Relaxed surfaces of MgTe (P63/mmc)

Miller indices refer to the conventional cell with roughly a = 4.2 Å, c = 13.7 Å. A slab's termination, or an adsorbate's site, needn't be the most stable one. Unless it was free, the lattice is the bulk crystal's, which may come from another functional.

A (10-13) slab (32 Mg and 32 Te atoms), relaxed in r2SCAN+rVV10 with the first 22 atoms held:
64
Lattice="8.3843 0 0 2.0961 17.4768 0 0 0 25.6771" pbc="T T F"
Te 2.096 2.738 10.825
Te 6.288 2.738 10.825
Mg 4.192 9.006 11.178
Mg 8.384 9.006 11.178
Te 4.192 6.164 12.008
Te 8.384 6.164 12.008
Mg 4.192 3.323 12.839
Mg 8.384 3.323 12.839
Te 2.096 9.591 13.191
Te 6.288 9.591 13.191
Mg 4.192 11.684 13.312
Mg 8.384 11.684 13.312
Te 2.096 13.771 13.428
Te 6.288 13.771 13.428
Mg 4.192 15.859 13.544
Mg 8.384 15.859 13.544
Te 4.192 0.475 13.664
Te 8.384 0.475 13.664
Mg 2.096 6.743 14.017
Mg 6.288 6.743 14.017
Te 2.096 3.902 14.847
Te 6.288 3.902 14.847
Te 2.093 14.007 7.435
Te 6.28 13.928 7.454
Te 8.391 0.78 7.633
Te 4.196 0.48 7.659
Te 4.188 4.759 7.731
Mg 4.201 15.866 7.826
Mg 8.364 15.854 7.829
Te 8.38 4.826 7.897
Mg 2.25 2.632 7.986
Mg 6.137 2.634 7.988
Mg 8.391 7.456 7.992
Mg 6.293 11.431 8.676
Mg 2.085 11.469 8.655
Te 6.217 8.631 9.033
Te 2.173 8.659 9.015
Mg 2.241 5.423 9.819
Mg 6.142 5.426 9.817
Te 4.184 11.911 10.44
Te 8.386 11.949 10.446
Mg 2.089 14.115 10.388
Mg 6.292 14.116 10.385
Mg 8.385 0.695 10.555
Mg 4.19 0.648 10.682
Te 4.173 16.064 10.666
Te 8.402 16.078 10.667
Mg 1.915 1.144 16.004
Mg 6.496 1.139 16.021
Mg 2.08 9.391 16.04
Mg 6.303 9.372 16.041
Te 4.188 7.268 16.188
Te 8.383 7.281 16.219
Mg 2.101 13.441 16.244
Mg 6.281 13.59 16.191
Te 4.207 11.416 16.361
Te 8.374 11.44 16.355
Mg 4.192 4.437 16.544
Te 4.105 15.533 16.611
Te 8.463 15.531 16.606
Mg 8.385 4.414 16.656
Mg 6.286 16.731 17.603
Te 4.211 1.891 17.765
Te 8.404 1.979 17.889

A (21-30) slab (32 Mg and 32 Te atoms), relaxed in r2SCAN+rVV10:
64
Lattice="11.0913 0 0 0 13.668 0 0 0 25.755" pbc="T T F"
Te 2.821 10.251 6.998
Te 7.06 0.072 8.019
Te 7.06 6.762 8.019
Mg 4.723 8.502 8.091
Mg 4.723 12 8.091
Te 9.836 10.251 8.267
Te 0.383 3.417 8.573
Mg 9.299 1.68 8.907
Mg 9.299 5.154 8.907
Mg 1.047 8.736 9.037
Mg 1.047 11.766 9.037
Te 3.029 0.099 9.392
Te 3.029 6.735 9.392
Mg 8.137 8.577 10.012
Mg 8.137 11.925 10.012
Mg 5.537 1.396 10.06
Mg 5.537 5.438 10.06
Te 5.705 10.251 10.087
Te 7.673 3.417 10.411
Te 10.332 6.909 10.817
Te 10.332 13.593 10.817
Mg 1.419 1.837 11.078
Mg 1.419 4.997 11.078
Te 1.711 10.251 11.392
Te 3.913 3.417 11.509
Mg 3.939 8.416 11.791
Mg 3.939 12.086 11.791
Te 6.404 6.96 12.283
Te 6.404 13.542 12.283
Mg 8.713 1.687 12.613
Mg 8.713 5.147 12.613
Te 8.818 10.251 12.675
Te 10.988 3.417 13.08
Mg 0.002 8.521 13.142
Mg 0.002 11.981 13.142
Te 2.311 0.126 13.472
Te 2.311 6.708 13.472
Mg 4.776 1.582 13.964
Mg 4.776 5.252 13.964
Te 4.801 10.251 14.246
Te 7.003 3.417 14.363
Mg 7.296 8.671 14.677
Mg 7.296 11.831 14.677
Te 9.474 0.075 14.938
Te 9.474 6.759 14.938
Te 1.042 10.251 15.344
Mg 0.578 1.743 15.743
Te 3.009 3.417 15.668
Mg 0.578 5.091 15.743
Mg 3.178 8.23 15.695
Mg 3.178 12.272 15.695
Te 5.686 6.933 16.363
Te 5.686 13.569 16.363
Mg 7.668 1.902 16.718
Mg 7.668 4.932 16.718
Mg 10.507 8.514 16.848
Mg 10.507 11.988 16.848
Te 8.332 10.251 17.182
Te 9.97 3.417 17.488
Mg 3.992 1.668 17.664
Mg 3.992 5.166 17.664
Te 1.655 6.905 17.736
Te 1.655 13.596 17.736
Te 5.893 3.417 18.757

A (10-12) slab (16 Mg and 16 Te atoms), relaxed in r2SCAN+rVV10:
32
Lattice="4.1921 0 0 0 15.4769 0 0 0 27.6756" pbc="T T F"
Mg 0 8.982 7.961
Te 0 6.37 8.329
Te 2.096 10.357 8.856
Te 0 2.458 8.984
Mg 2.096 4.398 9.046
Te 0 13.937 9.501
Mg 2.096 0.309 9.634
Mg 2.096 7.575 10.328
Mg 0 11.436 10.904
Te 2.096 5.08 11.809
Mg 0 2.949 11.881
Te 0 8.637 12.137
Mg 0 14.368 12.335
Te 2.096 1 12.403
Te 2.096 12.224 12.725
Mg 0 6.029 13.675
Mg 2.096 9.596 14.001
Te 0 3.401 14.951
Mg 2.096 1.256 15.341
Te 0 14.625 15.273
Te 2.096 6.988 15.538
Mg 2.096 12.676 15.794
Te 0 10.545 15.867
Mg 2.096 4.189 16.772
Mg 0 8.05 17.348
Mg 0 15.316 18.042
Te 2.096 1.688 18.175
Mg 0 11.226 18.63
Te 2.096 13.167 18.691
Te 0 5.268 18.82
Te 2.096 9.255 19.347
Mg 2.096 6.642 19.715

A (10-10) slab (12 Mg and 12 Te atoms), relaxed in r2SCAN+rVV10:
24
Lattice="4.1921 0 0 0 13.668 0 0 0 26.4216" pbc="T T F"
Te 2.096 10.251 7.161
Mg 0 8.722 8.48
Mg 0 11.78 8.48
Te 2.096 0.035 9.484
Te 2.096 6.799 9.484
Mg 0 1.537 10.831
Mg 0 5.297 10.831
Te 0 10.251 10.971
Te 2.096 3.417 11.78
Mg 2.096 8.458 11.911
Mg 2.096 12.044 11.911
Te 0 0 13.211
Te 0 6.834 13.211
Mg 2.096 1.624 14.51
Mg 2.096 5.21 14.51
Te 2.096 10.251 14.642
Te 0 3.417 15.45
Mg 0 8.371 15.59
Mg 0 12.13 15.59
Te 2.096 6.869 16.937
Te 2.096 13.633 16.937
Mg 0 1.888 17.941
Mg 0 4.946 17.941
Te 2.096 3.417 19.261

A (10-13) slab (32 Mg and 32 Te atoms), relaxed in r2SCAN+rVV10 with the first 30 atoms held:
64
Lattice="8.3843 0 0 2.0961 17.4768 0 0 0 25.6771" pbc="T T F"
Mg 4.192 12.373 10.83
Mg 8.384 12.373 10.83
Te 4.192 1.164 11.182
Te 8.384 1.164 11.182
Mg 2.096 3.257 11.303
Mg 6.288 3.257 11.303
Te 4.192 5.345 11.419
Te 8.384 5.345 11.419
Mg 2.096 7.432 11.535
Mg 6.288 7.432 11.535
Te 4.192 9.525 11.656
Te 8.384 9.525 11.656
Mg 2.096 15.793 12.008
Mg 6.288 15.793 12.008
Te 2.096 12.952 12.839
Te 6.288 12.952 12.839
Mg 2.096 10.11 13.669
Mg 6.288 10.11 13.669
Te 4.192 16.378 14.022
Te 8.384 16.378 14.022
Mg 4.192 0.995 14.142
Mg 8.384 0.995 14.142
Te 2.096 3.082 14.258
Te 6.288 3.082 14.258
Mg 4.192 5.17 14.374
Mg 8.384 5.17 14.374
Te 2.096 7.263 14.495
Te 6.288 7.263 14.495
Mg 4.192 13.531 14.847
Mg 8.384 13.531 14.847
Te 2.146 17.129 7.063
Te 6.264 3.407 8.27
Te 2.11 3.501 8.286
Mg 2.109 14.66 8.256
Te 6.292 7.508 8.515
Te 2.097 7.605 8.489
Te 6.292 11.494 8.529
Mg 8.332 5.242 8.602
Mg 4.233 5.282 8.626
Mg 6.283 14.127 8.638
Mg 4.167 9.473 8.819
Mg 8.415 9.475 8.817
Te 2.096 11.876 8.764
Mg 1.784 0.831 8.984
Mg 6.651 0.763 8.971
Te 4.256 15.254 10.015
Te 8.323 15.272 9.986
Te 4.128 10.65 15.662
Te 8.446 10.631 15.691
Mg 4.504 7.596 16.693
Mg 8.021 7.663 16.706
Te 6.288 14.027 16.913
Mg 4.218 16.43 16.858
Mg 8.354 16.429 16.86
Mg 2.101 11.777 17.039
Mg 2.055 3.144 17.051
Mg 6.34 3.185 17.075
Te 2.093 14.409 17.148
Te 4.191 0.821 17.188
Te 8.38 0.919 17.162
Te 4.178 4.926 17.391
Te 8.408 5.02 17.407
Mg 6.275 11.244 17.421
Te 6.239 8.774 18.614

A (10-11) slab (24 Mg and 24 Te atoms), relaxed in r2SCAN+rVV10 with the first 18 atoms held:
48
Lattice="8.3843 0 0 2.0961 14.1419 0 0 0 24.8465" pbc="T T F"
Te 4.192 13.21 10.669
Te 8.384 13.21 10.669
Te 2.096 9.597 10.961
Te 6.288 9.597 10.961
Mg 4.192 7.631 11.691
Mg 8.384 7.631 11.691
Mg 4.192 0.405 12.276
Mg 8.384 0.405 12.276
Te 2.096 5.673 12.423
Te 6.288 5.673 12.423
Mg 4.192 10.941 12.57
Mg 8.384 10.941 12.57
Mg 4.192 3.714 13.155
Mg 8.384 3.714 13.155
Te 2.096 1.749 13.885
Te 6.288 1.749 13.885
Te 2.096 12.278 14.178
Te 6.288 12.278 14.178
Te 8.412 0.561 7.014
Te 4.554 10.735 7.229
Te 8.604 10.476 7.305
Mg 6.472 8.691 8.22
Mg 2.476 9.049 8.255
Mg 2.309 12.23 8.265
Te 8.268 6.508 8.84
Te 4.145 6.759 8.752
Mg 1.791 1.275 8.995
Mg 6.631 1.273 8.985
Mg 6.536 11.669 9.026
Mg 6.161 4.909 9.679
Mg 2.129 4.98 9.659
Te 4.198 2.692 9.797
Te 8.397 2.903 10.448
Te 8.372 8.443 14.399
Te 4.186 8.654 15.049
Mg 2.223 6.437 15.167
Mg 6.255 6.366 15.187
Mg 3.945 13.818 15.821
Mg 1.753 10.073 15.861
Mg 6.593 10.071 15.852
Te 8.501 4.838 16.006
Te 4.239 4.587 16.094
Mg 5.908 2.296 16.592
Mg 1.913 2.655 16.627
Mg 8.172 13.258 16.582
Te 8.164 0.87 17.541
Te 3.83 0.611 17.617
Te 8.356 10.785 17.832

A (0001) slab (8 Mg and 8 Te atoms), relaxed in r2SCAN+rVV10:
16
Lattice="4.1921 0 0 0 7.261 0 0 0 27.988" pbc="T T F"
Te 2.096 6.419 7.084
Mg 0 5.391 8.546
Mg 2.096 0.866 9.18
Te 2.096 3.505 10.244
Te 0 7.146 10.846
Mg 0 2.499 12.075
Mg 2.096 5.809 12.407
Te 2.096 1.036 14.01
Te 0 4.667 13.978
Mg 0 2.178 15.581
Mg 2.096 6.13 15.913
Te 2.096 3.515 17.142
Te 0 7.135 17.744
Mg 0 4.497 18.808
Mg 2.096 1.761 19.442
Te 0 2.789 20.904

A (10-12) slab (32 Mg and 32 Te atoms), relaxed in r2SCAN+rVV10:
64
Lattice="8.3843 0 0 0 15.4769 0 0 0 27.1446" pbc="T T F"
Te 2.138 7.105 6.739
Te 7.786 15.025 7.04
Te 6.35 3.826 7.514
Te 2.224 3.023 7.647
Mg 0.42 5.114 7.632
Mg 3.935 5.197 7.65
Mg 1.301 0.686 8.703
Mg 8.257 12.906 8.741
Mg 6.407 1.269 8.808
Mg 4.245 12.551 9.2
Mg 2.042 8.01 9.346
Te 8.376 10.208 9.631
Te 4.215 9.952 9.677
Te 2.119 13.849 10.236
Mg 6.4 8.078 10.298
Te 0.083 6.073 10.405
Te 4.243 6.093 10.381
Mg 2.233 3.677 10.499
Mg 6.312 4.065 10.475
Te 6.265 13.699 10.53
Te 4.378 1.834 10.836
Te 8.358 1.861 10.936
Mg 2.031 10.967 11.624
Mg 6.351 11.071 11.756
Mg 4.3 14.804 12.317
Mg 8.319 14.752 12.387
Te 2.127 8.468 12.957
Te 6.341 8.479 13.12
Mg 4.179 6.344 13.25
Mg 0.206 6.325 13.359
Te 2.205 4.224 13.492
Te 4.195 12.048 13.554
Te 0.002 12.093 13.59
Te 6.398 4.44 13.653
Mg 4.399 2.339 13.786
Mg 8.372 2.32 13.895
Te 2.148 0.185 14.024
Te 6.319 0.196 14.187
Mg 0.108 9.337 14.828
Mg 4.127 9.389 14.758
Mg 2.158 13.07 15.389
Mg 6.223 13.174 15.521
Te 4.166 6.803 16.209
Te 0.185 6.83 16.309
Mg 6.425 4.987 16.646
Te 2.073 10.442 16.614
Te 4.275 2.591 16.739
Mg 2.119 4.599 16.67
Mg 2.208 0.585 16.846
Te 0.051 2.571 16.764
Te 6.311 10.292 16.909
Te 4.184 13.932 17.514
Te 0.023 14.189 17.468
Mg 6.234 0.654 17.798
Mg 0.053 11.59 17.944
Mg 2.215 7.395 18.337
Mg 5.493 7.978 18.442
Mg 4.065 11.235 18.404
Mg 4.612 3.55 19.512
Mg 8.127 3.467 19.495
Te 6.416 5.641 19.498
Te 2.158 4.838 19.631
Te 3.594 9.116 20.105
Te 6.33 1.559 20.406
